Relaxed structures: Ccce AuSn4(010) on Fm-3m PbTe(100)

1 cell of AuSn4(010) on 2 of PbTe(100), with [100] along [001]; the film is strained by −0.1% and −0.4% in the plane and +0.4% along its normal. The learned potential PET-MAD placed the film on the substrate, for up to three pairs of terminations. DFT then relaxed up to 6 Å on each side of the interface, with the rest of the substrate held and the rest of the film rigid, and the same atoms of each slab alone.

The strained slab of Ccce AuSn4(010) alone (4 Au and 16 Sn atoms), relaxed in r2SCAN+rVV10:
20
Lattice="4.6017 4.6017 0 -4.6017 4.6017 0 0 0 23.04" pbc="T T F"
Au 1.377 6.168 6.671
Sn 1.385 3.58 7.138
Sn -3.233 4.154 7.134
Sn -0.647 1.575 7.225
Sn -1.2 6.16 7.225
Sn 1.38 3.086 10.016
Sn -3.224 4.656 10.012
Sn -0.143 6.171 10.01
Sn 2.899 6.17 10.011
Au -0.923 3.87 11.522
Au 3.679 3.87 11.527
Sn 1.381 7.695 13.044
Sn -0.133 1.573 13.084
Sn 1.38 4.649 13.05
Sn -1.699 6.172 13.093
Sn -1.211 1.547 15.88
Sn -3.207 3.57 15.935
Sn 1.352 4.165 15.943
Sn -0.642 6.19 15.899
Au 1.372 1.566 16.356
